Relaxed surfaces of Bi12GeO20 (I23)

Miller indices refer to the conventional cell with roughly a = 10.1 Å. A slab's termination, or an adsorbate's site, needn't be the most stable one. Unless it was free, the lattice is the bulk crystal's, which may come from another functional.

A (110) slab with H added as an adsorbate (24 Bi, 2 Ge, 1 H and 40 O atoms, net moment 1 μB), relaxed in r2SCAN with the first 19 atoms held:
67
Lattice="8.8257 0 0 -2.9419 8.321 0 0 0 28.9454" pbc="T T F"
Bi 7.776 0.265 6.247
O 4.262 6.39 6.496
O 3.976 0.262 6.942
O -2.214 7.735 6.852
O 6.717 4.437 7.085
Bi 2.235 6.748 7.394
Bi -0.032 3.955 7.464
O -0.599 1.966 7.607
O 6.507 0.002 8.008
Bi 5.857 6.001 8.049
Bi 2.356 0.591 8.16
O 2.198 3.303 8.258
Bi 5.658 2.067 8.569
O -0.584 6.787 8.772
O 2.489 5.903 9.469
O 4.103 0.959 9.638
O -0.461 4.135 9.551
O 4.678 4.064 9.634
Ge 2.917 4.15 9.596
O 6.685 1.759 10.399
Bi -0.038 2.316 10.71
Bi -0.125 6.133 10.687
Bi 3.951 7.568 10.979
O 2.307 3.509 11.124
O 6.648 6.093 11.325
O 2.244 0.006 11.524
Bi 3.881 1.274 11.77
Bi 5.714 4.357 12.016
O 2.235 7.875 12.114
O -0.617 3.557 12.292
O 8.11 0.432 12.369
O 4.111 5.829 12.402
Bi 2.248 4.899 13.175
Bi -2.024 7.892 13.326
O 1.189 1.658 13.997
O 3.605 3.619 14.102
O 6.481 4.712 14.089
O 3.727 0.516 14.319
Bi -0.762 2.791 14.331
Bi 2.922 8.293 14.649
O 2.318 6.321 14.946
O 0.597 4.172 15.084
O 5.28 7.582 15.242
Bi 2.777 1.94 15.474
Bi 5.113 4.83 15.663
Bi -0.027 6.189 15.756
O 5.418 2.752 16.124
O 1.767 0.075 16.615
Ge -2.925 8.298 16.747
O 5.532 0.08 16.816
O -1.806 5.235 16.812
O 8.19 1.634 16.863
O 0.773 5.889 17.65
Bi 6.156 1.877 17.877
Bi 2.87 6.547 18.09
O 5.352 7.346 18.107
Bi 0.878 3.411 18.29
O 3.789 2.029 18.863
Bi -1.941 5.67 18.869
O 5.121 4.512 18.992
O -0.925 3.749 19.187
O 2.241 4.641 19.544
O 2.282 7.883 19.557
Bi 3.187 0.168 19.731
O 1.293 1.941 19.914
Bi 3.812 3.566 20.3
H 0.483 1.848 20.431

A (110) slab (24 Bi, 2 Ge and 40 O atoms), relaxed in r2SCAN with the first 19 atoms held:
66
Lattice="8.8257 0 0 -2.9419 8.321 0 0 0 28.9454" pbc="T T F"
Bi 7.776 0.265 6.247
O 4.262 6.39 6.496
O 3.976 0.262 6.942
O -2.214 7.735 6.852
O 6.717 4.437 7.085
Bi 2.235 6.748 7.394
Bi -0.032 3.955 7.464
O -0.599 1.966 7.607
O 6.507 0.002 8.008
Bi 5.857 6.001 8.049
Bi 2.356 0.591 8.16
O 2.198 3.303 8.258
Bi 5.658 2.067 8.569
O -0.584 6.787 8.772
O 2.489 5.903 9.469
O 4.103 0.959 9.638
O -0.461 4.135 9.551
O 4.678 4.064 9.634
Ge 2.917 4.15 9.596
O 6.678 1.753 10.408
Bi -0.05 2.323 10.723
Bi -0.133 6.145 10.687
Bi 3.961 7.571 11.001
O 2.297 3.516 11.124
O 6.645 6.09 11.339
O 2.253 0.017 11.511
Bi 3.894 1.28 11.757
Bi 5.736 4.357 12.073
O 2.225 7.87 12.115
O -0.638 3.535 12.323
O 8.106 0.421 12.409
O 4.095 5.83 12.423
Bi 2.22 4.919 13.116
Bi -1.997 7.899 13.339
O 1.187 1.648 14.026
O 3.572 3.626 14.04
O 6.487 4.738 14.128
O 3.738 0.567 14.327
Bi -0.75 2.711 14.375
Bi 2.855 8.263 14.689
O 2.206 6.296 14.937
O 0.584 4.144 15.107
O 5.487 7.52 15.328
Bi 2.872 2.1 15.441
Bi 5.147 4.884 15.728
Bi -0.057 6.094 15.762
O 5.313 2.725 16.047
O 5.434 0.036 16.804
O 8.173 1.613 16.844
O 6.993 5.111 16.896
Ge 5.886 8.297 16.863
O 1.801 0.141 16.988
O 0.698 5.897 17.677
Bi 5.947 1.865 17.889
O 5.325 7.327 18.193
Bi 2.714 6.574 18.273
O 3.719 1.976 18.445
Bi 0.757 3.357 18.386
O 4.995 4.255 18.845
Bi 6.682 5.45 18.987
Bi 2.682 0.194 19.056
O -1.004 3.646 19.351
O 1.877 8 19.493
O 2.141 4.661 19.587
O 1.651 1.994 19.937
Bi 3.53 3.269 20.198
